Relaxed structures from a DFT study of these cases:
- HfCl4 adsorbed on a full inhibitor layer of butylamine (bound by BuNH2 → C4H11N*; 1.7 per nm²) on amorphous Si3N4 with 4.3 NH2 and 4.3 NH per nm²
- the reaction [C4H11N]* + HfCl4 → [C4H11N]·HfCl4* at a full inhibitor layer of butylamine (bound by BuNH2 → C4H11N*; 1.7 per nm²) on amorphous Si3N4 with 4.3 NH2 and 4.3 NH per nm²
- the reaction N-H* + HfCl4 → N-HfCl3* + HCl at a full inhibitor layer of butylamine (bound by BuNH2 → C4H11N*; 1.7 per nm²) on amorphous Si3N4 with 4.3 NH2 and 4.3 NH per nm²
- HfCl4 adsorbed on a full inhibitor layer of butylamine (bound by BuNH2 → C4H11N*; 1.7 per nm²), less one molecule per cell, on amorphous Si3N4 with 4.3 NH2 and 4.3 NH per nm²
- the reaction N-H* + HfCl4 → N-HfCl3* + HCl at a full inhibitor layer of butylamine (bound by BuNH2 → C4H11N*; 1.7 per nm²), less one molecule per cell, on amorphous Si3N4 with 4.3 NH2 and 4.3 NH per nm²
- the reaction [C4H11N]* + HfCl4 → [C4H11N]·HfCl4 at a full inhibitor layer of butylamine (bound by BuNH2 → C4H11N*; 1.7 per nm²), less one molecule per cell, on amorphous Si3N4 with 4.3 NH2 and 4.3 NH per nm²

They can include metastable forms and reference structures, such as a clean host or a free molecule. Learned potentials proposed many of the starting structures, and made any amorphous part.

A slab (C4H39N47Si31), relaxed in r2SCAN+rVV10 with the first 39 atoms held:
121
Lattice="10.7284 0 0 0.5929 10.8538 0 0 0 25" pbc="T T F"
H 2.188 4.547 6
H 5.754 2.33 6.18
H 10.494 4.261 6.169
H 3.997 7.335 6.398
H 6.981 8.052 6.418
H 3.483 2.948 6.589
H 6.258 10.457 6.727
H 5.228 4.859 6.786
Si 1.007 4.577 6.898
H 1.956 8.568 7.009
H 10.335 1.802 7.179
N 3.734 6.919 7.282
Si 5.192 1.868 7.478
N 3.711 2.662 7.536
N 8.811 6.255 7.483
H 2.967 10.382 7.474
N 5.474 0.144 7.553
H 8.732 0.884 7.606
H 11.187 8.916 7.608
N 0.959 6.191 7.706
Si 7.428 7.49 7.714
N 8.138 0.096 7.828
Si 4.791 5.75 7.882
Si 2.231 7.385 7.867
N 10.335 8.554 8.019
N 1.193 3.546 8.275
Si 10.277 6.88 8.401
N 3.258 10.443 8.433
Si 10.619 2.415 8.501
N 6.178 6.616 8.522
Si 6.697 0.455 8.707
N 6.376 2.136 8.839
Si 2.889 3.427 8.774
Si 9.291 9.658 8.783
Si 8.696 4.95 8.914
N 7.897 8.588 8.904
N 9.094 3.269 8.985
N 3.942 4.813 9.137
N 2.371 7.853 9.543
Si 2.198 0.778 9.611
N 0.48 1.079 9.576
Si 3.502 9.244 9.627
Si 7.536 2.998 9.779
N 9.816 5.948 9.78
N 7.28 4.71 9.916
N 3.044 2.234 10.014
N 5.029 8.676 10.063
Si 6.723 8.961 10.112
Si 6.473 6.218 10.231
N 7.024 10.665 10.295
N 9.588 10.43 10.397
Si 3.957 5.049 10.84
N 3.278 10.516 10.818
Si 10.523 0.101 10.958
Si 1.943 7.044 11.132
N 8.09 2.142 11.191
N 5.056 6.243 11.25
N 7.082 7.629 11.169
Si 7.739 0.406 11.255
N 2.336 5.313 11.304
Si 10.026 5.668 11.442
N 4.633 3.702 11.607
Si 4.738 7.898 11.642
Si 3.631 2.377 11.652
N 10.579 4.033 11.768
N 11.092 6.957 11.841
N 0.841 9.527 11.783
Si 9.536 2.669 12.153
N 3.055 7.961 12.155
N 10.528 1.244 12.289
H 5.361 3.852 12.284
Si 4.161 10.571 12.283
N 4.532 1.109 12.403
Si 1.481 4.218 12.404
N 8.615 5.792 12.388
N 2.216 2.632 12.629
H 6.161 9.485 12.622
Si 7.899 7.317 12.701
Si 10.531 8.406 12.694
N 5.184 9.22 12.732
N 7.275 0.245 12.926
Si 2.066 9.216 12.949
H 8.511 5.096 13.115
N 8.934 8.564 13.069
Si 1.253 1.326 13.27
H 8.193 10.156 13.283
Si 5.911 1.131 13.413
N 2.839 10.704 13.396
N 8.924 3.041 13.748
H 5.985 6.42 13.809
H 7.04 3.139 14.024
N 1.56 4.922 13.977
H 1.232 5.876 14.049
N 6.81 6.971 14.008
N 0.928 8.603 14.048
N 6.146 2.65 14.107
H 8.678 2.176 14.22
H 5.365 3.261 14.292
H 9.653 3.465 14.311
H 5.517 10.069 14.46
H 6.557 7.725 14.626
H 1.196 4.356 14.732
H 1.057 7.953 14.805
N 5.322 0.078 14.88
N 0.752 1.805 14.863
H 3.808 1.498 15.109
H 10.784 1.186 15.261
H 6.719 10.649 15.439
H 1.513 1.872 15.528
C 4.303 0.76 15.743
H 3.298 3.475 15.857
H 3.543 0.028 16.018
H 5.818 1.965 16.659
H 4.648 4.197 16.723
C 3.711 3.65 16.854
C 4.925 1.41 16.963
H 3.012 4.309 17.372
C 3.944 2.365 17.643
H 5.241 0.629 17.665
H 2.992 1.848 17.814
H 4.329 2.618 18.634

A slab (C4H39N47Si31), relaxed in r2SCAN+rVV10 with the first 39 atoms held:
121
Lattice="10.7284 0 0 0.5929 10.8538 0 0 0 25" pbc="T T F"
H 2.188 4.547 6
H 5.754 2.33 6.18
H 10.494 4.261 6.169
H 3.997 7.335 6.398
H 6.981 8.052 6.418
H 3.483 2.948 6.589
H 6.258 10.457 6.727
H 5.228 4.859 6.786
Si 1.007 4.577 6.898
H 1.956 8.568 7.009
H 10.335 1.802 7.179
N 3.734 6.919 7.282
Si 5.192 1.868 7.478
N 3.711 2.662 7.536
N 8.811 6.255 7.483
H 2.967 10.382 7.474
N 5.474 0.144 7.553
H 8.732 0.884 7.606
H 11.187 8.916 7.608
N 0.959 6.191 7.706
Si 7.428 7.49 7.714
N 8.138 0.096 7.828
Si 4.791 5.75 7.882
Si 2.231 7.385 7.867
N 10.335 8.554 8.019
N 1.193 3.546 8.275
Si 10.277 6.88 8.401
N 3.258 10.443 8.433
Si 10.619 2.415 8.501
N 6.178 6.616 8.522
Si 6.697 0.455 8.707
N 6.376 2.136 8.839
Si 2.889 3.427 8.774
Si 9.291 9.658 8.783
Si 8.696 4.95 8.914
N 7.897 8.588 8.904
N 9.094 3.269 8.985
N 3.942 4.813 9.137
N 2.371 7.853 9.543
Si 2.196 0.779 9.609
N 0.478 1.083 9.579
Si 3.499 9.245 9.621
Si 7.544 2.993 9.771
N 9.811 5.951 9.782
N 7.28 4.707 9.928
N 3.05 2.23 10.012
N 5.025 8.67 10.028
Si 6.713 8.969 10.104
Si 6.473 6.224 10.229
N 7.018 10.668 10.29
N 9.584 10.431 10.399
Si 3.95 5.052 10.85
N 3.271 10.514 10.813
Si 10.518 0.106 10.96
Si 1.945 7.039 11.125
N 8.077 2.142 11.191
N 5.054 6.249 11.232
N 7.066 7.644 11.181
Si 7.728 0.404 11.259
N 2.325 5.304 11.295
Si 10.021 5.676 11.447
Si 4.733 7.903 11.616
Si 3.621 2.379 11.662
N 4.573 3.743 11.722
N 10.561 4.035 11.763
N 11.098 6.958 11.834
N 0.855 9.539 11.786
H 5.563 3.71 11.908
N 3.056 7.958 12.142
Si 9.523 2.672 12.155
N 10.512 1.246 12.294
Si 4.166 10.573 12.266
N 4.537 1.11 12.386
Si 1.465 4.216 12.399
N 8.628 5.829 12.416
N 2.195 2.631 12.612
H 6.156 9.473 12.617
Si 7.904 7.36 12.698
Si 10.558 8.409 12.686
N 5.173 9.224 12.677
N 7.261 0.228 12.921
Si 2.085 9.219 12.945
H 8.424 5.063 13.045
N 8.969 8.578 13.058
Si 1.247 1.328 13.267
H 8.203 10.147 13.274
Si 5.883 1.072 13.448
N 2.853 10.713 13.399
N 8.893 3.06 13.739
H 5.998 6.579 13.932
N 1.534 4.912 13.973
N 6.781 7.214 14.027
N 0.953 8.595 14.047
H 6.957 3.064 14.124
H 5.291 3.217 14.109
H 1.174 5.851 14.065
H 8.645 2.196 14.213
N 6.067 2.573 14.203
H 9.621 3.486 14.304
H 5.894 9.822 14.533
H 1.219 4.322 14.732
H 1.115 7.909 14.766
N 0.742 1.8 14.857
H 7.251 7.019 14.902
N 5.871 10.8 14.863
H 4.273 0.125 14.971
H 10.771 1.174 15.242
H 1.503 1.851 15.524
H 8.172 9.656 15.496
H 7.967 0.503 15.58
C 8.026 10.557 16.103
C 5.959 0.052 16.189
H 5.82 1.073 16.545
H 10.43 9.434 16.683
H 6.04 10.221 16.871
H 10.03 0.272 17.126
C 10.146 10.187 17.421
C 8.634 10.351 17.485
H 8.181 9.464 17.942
H 7.785 0.342 18.135
H 10.561 9.902 18.389

A slab (C4H39N47Si31), relaxed in r2SCAN+rVV10 with the first 39 atoms held:
121
Lattice="10.7284 0 0 0.5929 10.8538 0 0 0 25" pbc="T T F"
H 2.188 4.547 6
H 5.754 2.33 6.18
H 10.494 4.261 6.169
H 3.997 7.335 6.398
H 6.981 8.052 6.418
H 3.483 2.948 6.589
H 6.258 10.457 6.727
H 5.228 4.859 6.786
Si 1.007 4.577 6.898
H 1.956 8.568 7.009
H 10.335 1.802 7.179
N 3.734 6.919 7.282
Si 5.192 1.868 7.478
N 3.711 2.662 7.536
N 8.811 6.255 7.483
H 2.967 10.382 7.474
N 5.474 0.144 7.553
H 8.732 0.884 7.606
H 11.187 8.916 7.608
N 0.959 6.191 7.706
Si 7.428 7.49 7.714
N 8.138 0.096 7.828
Si 4.791 5.75 7.882
Si 2.231 7.385 7.867
N 10.335 8.554 8.019
N 1.193 3.546 8.275
Si 10.277 6.88 8.401
N 3.258 10.443 8.433
Si 10.619 2.415 8.501
N 6.178 6.616 8.522
Si 6.697 0.455 8.707
N 6.376 2.136 8.839
Si 2.889 3.427 8.774
Si 9.291 9.658 8.783
Si 8.696 4.95 8.914
N 7.897 8.588 8.904
N 9.094 3.269 8.985
N 3.942 4.813 9.137
N 2.371 7.853 9.543
Si 2.196 0.778 9.61
N 0.478 1.084 9.579
Si 3.499 9.246 9.623
Si 7.549 2.99 9.774
N 9.807 5.956 9.778
N 7.279 4.706 9.93
N 3.054 2.229 10.008
N 5.025 8.673 10.035
Si 6.713 8.97 10.106
Si 6.47 6.224 10.227
N 7.019 10.668 10.289
N 9.586 10.435 10.401
Si 3.948 5.053 10.849
N 3.271 10.514 10.815
Si 10.523 0.107 10.968
Si 1.942 7.038 11.128
N 8.082 2.14 11.2
N 5.05 6.252 11.229
N 7.064 7.641 11.179
Si 7.728 0.399 11.263
N 2.325 5.3 11.305
Si 10.013 5.675 11.436
Si 4.734 7.906 11.623
Si 3.615 2.385 11.658
N 4.571 3.751 11.738
N 10.547 4.033 11.73
H 5.575 3.677 11.809
N 11.093 6.948 11.839
N 0.848 9.526 11.78
N 3.054 7.952 12.146
Si 9.536 2.657 12.165
N 10.536 1.244 12.304
Si 4.162 10.576 12.273
N 4.529 1.119 12.386
Si 1.43 4.199 12.373
N 8.625 5.819 12.406
N 2.191 2.647 12.602
Si 7.897 7.346 12.696
Si 10.549 8.403 12.688
N 5.168 9.226 12.691
H 6.153 9.47 12.655
N 7.248 0.217 12.92
Si 2.077 9.214 12.942
H 8.394 5.046 13.015
N 8.959 8.562 13.062
Si 1.278 1.33 13.309
H 8.179 10.136 13.275
Si 5.886 1.096 13.437
N 2.844 10.7 13.397
N 8.97 3.078 13.765
H 6.002 6.492 13.878
H 5.396 3.288 14.015
N 1.273 4.795 14.004
N 6.758 7.155 14.001
N 0.944 8.592 14.043
N 6.134 2.608 14.141
H 7.055 3.042 14.058
H 0.958 5.757 14.054
H 9.645 3.68 14.229
H 8.851 2.252 14.343
H 2.123 4.709 14.548
H 5.709 9.936 14.56
H 1.092 7.926 14.784
N 5.222 0.058 14.882
N 1.007 1.744 14.948
H 7.203 6.978 14.892
H 4.256 0.369 15.03
H 0.744 2.698 15.154
H 7.973 0.052 15.387
H 0.527 1.082 15.54
H 7.838 9.334 15.564
C 7.931 10.311 16.052
C 5.971 0.1 16.178
H 6.044 1.148 16.47
H 10.608 9.967 16.533
H 9.831 8.438 16.871
H 5.96 10.425 16.92
C 9.967 9.453 17.253
C 8.624 10.155 17.399
H 8.167 0.287 17.858
H 7.98 9.588 18.081
H 10.495 9.391 18.206

A slab (C4H39N47Si31), relaxed in r2SCAN+rVV10 with the first 39 atoms held:
121
Lattice="10.7284 0 0 0.5929 10.8538 0 0 0 25" pbc="T T F"
H 2.188 4.547 6
H 5.754 2.33 6.18
H 10.494 4.261 6.169
H 3.997 7.335 6.398
H 6.981 8.052 6.418
H 3.483 2.948 6.589
H 6.258 10.457 6.727
H 5.228 4.859 6.786
Si 1.007 4.577 6.898
H 1.956 8.568 7.009
H 10.335 1.802 7.179
N 3.734 6.919 7.282
Si 5.192 1.868 7.478
N 3.711 2.662 7.536
N 8.811 6.255 7.483
H 2.967 10.382 7.474
N 5.474 0.144 7.553
H 8.732 0.884 7.606
H 11.187 8.916 7.608
N 0.959 6.191 7.706
Si 7.428 7.49 7.714
N 8.138 0.096 7.828
Si 4.791 5.75 7.882
Si 2.231 7.385 7.867
N 10.335 8.554 8.019
N 1.193 3.546 8.275
Si 10.277 6.88 8.401
N 3.258 10.443 8.433
Si 10.619 2.415 8.501
N 6.178 6.616 8.522
Si 6.697 0.455 8.707
N 6.376 2.136 8.839
Si 2.889 3.427 8.774
Si 9.291 9.658 8.783
Si 8.696 4.95 8.914
N 7.897 8.588 8.904
N 9.094 3.269 8.985
N 3.942 4.813 9.137
N 2.371 7.853 9.543
Si 2.197 0.778 9.61
N 0.479 1.085 9.58
Si 3.499 9.246 9.624
Si 7.549 2.99 9.775
N 9.806 5.957 9.778
N 7.28 4.706 9.929
N 3.054 2.23 10.009
N 5.025 8.673 10.034
Si 6.713 8.97 10.106
Si 6.47 6.224 10.227
N 7.021 10.668 10.289
N 9.587 10.435 10.401
Si 3.948 5.052 10.85
N 3.271 10.514 10.816
Si 10.524 0.107 10.969
Si 1.943 7.038 11.129
N 8.083 2.141 11.201
N 5.05 6.252 11.229
N 7.062 7.642 11.18
Si 7.73 0.399 11.262
N 2.325 5.299 11.306
Si 10.012 5.675 11.436
Si 4.736 7.906 11.623
Si 3.615 2.385 11.66
N 4.571 3.751 11.74
N 10.546 4.034 11.729
H 5.575 3.674 11.804
N 11.094 6.948 11.839
N 0.849 9.527 11.782
N 3.055 7.951 12.146
Si 9.536 2.657 12.165
N 10.536 1.245 12.305
Si 4.163 10.576 12.275
N 4.529 1.119 12.388
Si 1.429 4.198 12.373
N 8.625 5.82 12.408
N 2.19 2.646 12.601
Si 7.896 7.346 12.697
Si 10.549 8.403 12.688
N 5.17 9.227 12.691
H 6.154 9.473 12.651
N 7.249 0.217 12.919
Si 2.078 9.211 12.944
H 8.395 5.048 13.019
N 8.959 8.562 13.062
Si 1.278 1.328 13.311
H 8.179 10.134 13.274
Si 5.888 1.096 13.437
N 2.846 10.697 13.399
N 8.975 3.076 13.769
H 6.008 6.487 13.884
H 5.399 3.29 14.005
N 1.27 4.79 14.004
N 6.757 7.158 14.002
N 0.946 8.588 14.044
N 6.134 2.609 14.14
H 7.057 3.04 14.062
H 0.959 5.753 14.06
H 9.649 3.682 14.23
H 8.862 2.249 14.346
H 2.115 4.693 14.554
H 5.735 9.928 14.566
H 1.095 7.916 14.779
N 5.236 0.052 14.885
H 7.205 6.99 14.894
H 4.266 0.351 15.033
N 1.011 1.731 14.954
H 0.72 2.673 15.172
H 7.984 0.093 15.379
H 0.554 1.049 15.542
H 7.885 9.363 15.584
C 7.959 10.35 16.056
C 5.986 0.11 16.18
H 6.038 1.16 16.469
H 10.642 10.046 16.53
H 9.886 8.516 16.907
H 5.987 10.424 16.924
C 10.012 9.54 17.265
C 8.661 10.231 17.402
H 8.197 0.375 17.837
H 8.028 9.672 18.101
H 10.546 9.507 18.217

A slab (C4Cl3H38HfN47Si31), relaxed in r2SCAN+rVV10 with the first 39 atoms held:
124
Lattice="10.7284 0 0 0.5929 10.8538 0 0 0 25" pbc="T T F"
H 2.188 4.547 6
H 5.754 2.33 6.18
H 10.494 4.261 6.169
H 3.997 7.335 6.398
H 6.981 8.052 6.418
H 3.483 2.948 6.589
H 6.258 10.457 6.727
H 5.228 4.859 6.786
Si 1.007 4.577 6.898
H 1.956 8.568 7.009
H 10.335 1.802 7.179
N 3.734 6.919 7.282
Si 5.192 1.868 7.478
N 3.711 2.662 7.536
N 8.811 6.255 7.483
H 2.967 10.382 7.474
N 5.474 0.144 7.553
H 8.732 0.884 7.606
H 11.187 8.916 7.608
N 0.959 6.191 7.706
Si 7.428 7.49 7.714
N 8.138 0.096 7.828
Si 4.791 5.75 7.882
Si 2.231 7.385 7.867
N 10.335 8.554 8.019
N 1.193 3.546 8.275
Si 10.277 6.88 8.401
N 3.258 10.443 8.433
Si 10.619 2.415 8.501
N 6.178 6.616 8.522
Si 6.697 0.455 8.707
N 6.376 2.136 8.839
Si 2.889 3.427 8.774
Si 9.291 9.658 8.783
Si 8.696 4.95 8.914
N 7.897 8.588 8.904
N 9.094 3.269 8.985
N 3.942 4.813 9.137
N 2.371 7.853 9.543
Si 2.21 0.783 9.613
N 0.491 1.086 9.576
Si 3.498 9.249 9.629
Si 7.537 2.995 9.784
N 9.823 5.948 9.765
N 7.296 4.718 9.95
N 3.079 2.23 10.006
N 5.023 8.664 10.017
Si 6.709 8.975 10.104
Si 6.454 6.226 10.221
N 7.023 10.671 10.296
N 9.591 10.443 10.397
Si 3.972 5.02 10.845
N 3.296 10.527 10.824
Si 10.535 0.095 10.96
Si 1.959 7.037 11.138
N 8.096 2.149 11.203
N 5.048 6.231 11.244
N 7.016 7.645 11.188
Si 7.735 0.404 11.272
N 2.356 5.291 11.339
Si 10.026 5.68 11.421
N 4.675 3.679 11.612
Si 4.755 7.901 11.61
Si 3.662 2.355 11.655
N 10.565 4.023 11.675
N 0.381 6.929 11.847
N 0.871 9.517 11.767
Si 9.572 2.647 12.119
N 3.071 7.952 12.146
N 10.545 1.243 12.285
Si 1.444 4.145 12.314
H 7.977 5.061 12.305
Si 4.168 10.571 12.3
H 5.302 3.861 12.383
N 8.642 5.818 12.406
N 4.55 1.105 12.456
N 2.216 2.615 12.577
H 6.162 9.469 12.634
Si 7.897 7.354 12.691
Si 10.564 8.398 12.679
N 5.179 9.219 12.675
N 7.278 0.224 12.938
N 8.971 8.566 12.987
Si 2.083 9.206 12.959
Si 1.263 1.317 13.322
H 8.23 10.148 13.289
N 2.848 10.696 13.421
Si 5.89 1.007 13.526
N 9.122 3.054 13.792
H 8.5 3.86 13.84
H 5.934 6.665 13.886
N 1.221 4.701 14.003
H 0.846 5.65 14.028
N 6.781 7.203 14.014
N 0.942 8.577 14.028
H 8.629 2.253 14.181
N 6.067 2.524 14.286
H 2.116 4.732 14.491
H 5.208 2.984 14.562
H 5.901 9.726 14.565
H 7.258 6.85 14.839
N 0.796 1.814 14.874
H 1.003 8.002 14.851
N 5.919 10.697 14.916
H 6.765 2.664 15.009
H 4.338 0.055 15.084
H 8.11 0.002 15.537
H 8.044 9.23 15.511
H 1.102 1.187 15.612
Hf 10.617 3.518 15.592
Cl 9.551 5.744 15.689
C 8.066 10.159 16.092
C 6.665 10.718 16.227
H 6.081 0.893 16.592
H 10.177 8.489 16.766
H 10.733 10.165 16.804
Cl 8.865 2.497 16.897
H 6.08 10.115 16.924
Cl 1.536 3.931 17.257
C 10.13 9.421 17.331
C 8.69 9.898 17.458
H 8.095 9.147 17.989
H 8.654 10.813 18.057
H 10.577 9.248 18.311

A slab (C4H39N47Si31), relaxed in r2SCAN+rVV10 with the first 39 atoms held:
121
Lattice="10.7284 0 0 0.5929 10.8538 0 0 0 25" pbc="T T F"
H 2.188 4.547 6
H 5.754 2.33 6.18
H 10.494 4.261 6.169
H 3.997 7.335 6.398
H 6.981 8.052 6.418
H 3.483 2.948 6.589
H 6.258 10.457 6.727
H 5.228 4.859 6.786
Si 1.007 4.577 6.898
H 1.956 8.568 7.009
H 10.335 1.802 7.179
N 3.734 6.919 7.282
Si 5.192 1.868 7.478
N 3.711 2.662 7.536
N 8.811 6.255 7.483
H 2.967 10.382 7.474
N 5.474 0.144 7.553
H 8.732 0.884 7.606
H 11.187 8.916 7.608
N 0.959 6.191 7.706
Si 7.428 7.49 7.714
N 8.138 0.096 7.828
Si 4.791 5.75 7.882
Si 2.231 7.385 7.867
N 10.335 8.554 8.019
N 1.193 3.546 8.275
Si 10.277 6.88 8.401
N 3.258 10.443 8.433
Si 10.619 2.415 8.501
N 6.178 6.616 8.522
Si 6.697 0.455 8.707
N 6.376 2.136 8.839
Si 2.889 3.427 8.774
Si 9.291 9.658 8.783
Si 8.696 4.95 8.914
N 7.897 8.588 8.904
N 9.094 3.269 8.985
N 3.942 4.813 9.137
N 2.371 7.853 9.543
Si 2.193 0.775 9.617
N 0.473 1.076 9.578
Si 3.505 9.248 9.625
Si 7.544 2.987 9.791
N 9.809 5.956 9.779
N 7.296 4.713 9.944
N 3.041 2.232 10.008
N 5.03 8.673 10.049
Si 6.718 8.978 10.104
Si 6.459 6.21 10.217
N 7.015 10.666 10.285
N 9.568 10.414 10.427
Si 3.971 5.034 10.838
N 3.279 10.507 10.822
Si 10.505 0.11 10.965
Si 1.976 7.023 11.118
N 8.125 2.13 11.184
N 5.045 6.251 11.219
N 7.07 7.631 11.173
Si 7.691 0.394 11.326
N 2.35 5.296 11.311
Si 10.038 5.652 11.426
Si 3.642 2.375 11.642
N 4.661 3.692 11.592
Si 4.744 7.9 11.628
N 10.572 4.02 11.719
N 0.388 6.93 11.818
N 0.861 9.53 11.781
N 3.065 7.95 12.149
Si 9.549 2.642 12.151
N 10.566 1.241 12.305
H 5.308 3.858 12.349
Si 4.179 10.572 12.285
N 4.523 1.112 12.386
Si 1.452 4.187 12.371
N 8.705 5.824 12.476
N 2.227 2.65 12.613
Si 10.631 8.367 12.646
Si 7.849 7.269 12.671
N 5.191 9.207 12.73
H 6.165 9.525 12.687
N 7.21 0.197 12.935
Si 2.101 9.221 12.939
H 8.382 4.994 12.96
N 9.001 8.478 13.02
H 8.64 9.433 13.188
Si 1.301 1.332 13.31
Si 5.926 1.127 13.399
N 2.857 10.693 13.407
N 8.969 3.09 13.735
N 6.722 6.967 13.941
H 7.015 3.175 13.992
N 1.267 4.779 14.003
N 0.963 8.564 14.033
N 6.148 2.657 14.107
H 0.87 5.71 14.058
H 5.983 7.632 14.119
H 9.665 3.629 14.242
H 8.731 2.272 14.288
H 5.373 3.223 14.419
H 2.124 4.767 14.543
H 1.15 7.856 14.727
H 5.401 10.191 14.652
H 7.142 6.681 14.815
N 5.15 0.265 14.934
N 1.039 1.748 14.953
H 0.779 2.708 15.14
H 7.698 9.449 15.067
H 4.307 0.79 15.171
H 0.515 1.103 15.525
H 9.518 7.992 15.909
H 6.787 0.962 16.037
C 6.07 0.141 16.108
C 7.36 9.651 16.086
H 6.642 8.863 16.347
H 9.283 10.349 16.712
C 9.232 8.211 16.941
H 5.493 0.278 17.025
C 8.565 9.578 17.013
H 8.552 7.425 17.282
H 10.129 8.167 17.561
H 8.27 9.806 18.044

A slab (C4Cl4H39HfN47Si31), relaxed in r2SCAN+rVV10 with the first 39 atoms held:
126
Lattice="10.7284 0 0 0.5929 10.8538 0 0 0 25" pbc="T T F"
H 2.188 4.547 6
H 5.754 2.33 6.18
H 10.494 4.261 6.169
H 3.997 7.335 6.398
H 6.981 8.052 6.418
H 3.483 2.948 6.589
H 6.258 10.457 6.727
H 5.228 4.859 6.786
Si 1.007 4.577 6.898
H 1.956 8.568 7.009
H 10.335 1.802 7.179
N 3.734 6.919 7.282
Si 5.192 1.868 7.478
N 3.711 2.662 7.536
N 8.811 6.255 7.483
H 2.967 10.382 7.474
N 5.474 0.144 7.553
H 8.732 0.884 7.606
H 11.187 8.916 7.608
N 0.959 6.191 7.706
Si 7.428 7.49 7.714
N 8.138 0.096 7.828
Si 4.791 5.75 7.882
Si 2.231 7.385 7.867
N 10.335 8.554 8.019
N 1.193 3.546 8.275
Si 10.277 6.88 8.401
N 3.258 10.443 8.433
Si 10.619 2.415 8.501
N 6.178 6.616 8.522
Si 6.697 0.455 8.707
N 6.376 2.136 8.839
Si 2.889 3.427 8.774
Si 9.291 9.658 8.783
Si 8.696 4.95 8.914
N 7.897 8.588 8.904
N 9.094 3.269 8.985
N 3.942 4.813 9.137
N 2.371 7.853 9.543
Si 2.209 0.78 9.617
N 0.488 1.076 9.571
Si 3.501 9.25 9.638
Si 7.538 2.995 9.781
N 9.804 5.959 9.78
N 7.29 4.711 9.934
N 3.046 2.243 10.014
N 5.028 8.679 10.041
Si 6.712 8.972 10.101
Si 6.451 6.208 10.221
N 7.033 10.661 10.282
N 9.599 10.4 10.408
Si 3.941 5.056 10.836
N 3.298 10.532 10.844
Si 10.535 0.092 10.943
Si 1.965 7.048 11.126
N 8.094 2.135 11.186
N 5.034 6.254 11.212
N 7.048 7.633 11.176
Si 7.737 0.365 11.289
N 2.321 5.315 11.309
Si 10.02 5.674 11.435
N 4.623 3.722 11.626
Si 4.77 7.907 11.637
Si 3.595 2.412 11.656
N 10.552 4.038 11.732
N 11.097 6.96 11.809
N 0.913 9.536 11.772
N 3.084 7.965 12.147
Si 9.529 2.664 12.156
N 10.527 1.238 12.27
Si 4.221 10.582 12.3
N 4.53 1.159 12.388
Si 1.429 4.224 12.405
H 5.136 3.967 12.463
N 8.666 5.835 12.459
N 2.174 2.647 12.617
Si 10.621 8.4 12.645
Si 7.822 7.285 12.692
N 5.224 9.238 12.704
H 6.197 9.549 12.741
N 7.244 0.239 12.91
H 8.388 5.021 12.994
N 8.984 8.498 12.996
Si 2.126 9.196 12.987
Si 6.067 1.351 13.076
Si 1.246 1.326 13.241
H 8.657 9.393 13.366
N 2.885 10.725 13.454
N 8.976 3.068 13.754
N 6.698 7.005 13.95
N 1.296 4.775 14.029
N 0.916 8.614 14.011
N 6.075 2.66 14.103
H 1.048 5.744 14.188
H 5.945 7.638 14.179
H 8.724 2.255 14.306
H 9.659 3.62 14.266
H 6.935 3.119 14.373
H 5.234 2.997 14.561
H 2.059 4.514 14.645
H 7.074 6.616 14.804
H 5.463 10.07 14.848
N 0.826 1.471 14.942
H 0.986 8.165 14.908
H 4.812 0.867 15.065
H 10.658 1.048 15.169
H 0.86 2.412 15.322
N 5.356 10.82 15.532
Cl 3.499 8.54 15.694
Cl 3.317 2.498 15.929
H 7.145 8.823 15.927
H 6.769 0.403 16.034
Hf 2.447 0.081 16.075
C 6.494 10.77 16.494
C 6.857 9.345 16.849
Cl 0.878 10.223 16.93
H 8.993 7.549 16.985
H 5.983 8.826 17.252
H 5.616 0.489 17.376
H 8.808 9.966 17.517
C 8.017 9.281 17.836
C 8.593 7.876 17.951
Cl 3.173 0.137 18.311
H 7.83 7.159 18.262
H 9.409 7.836 18.672
H 7.679 9.63 18.816
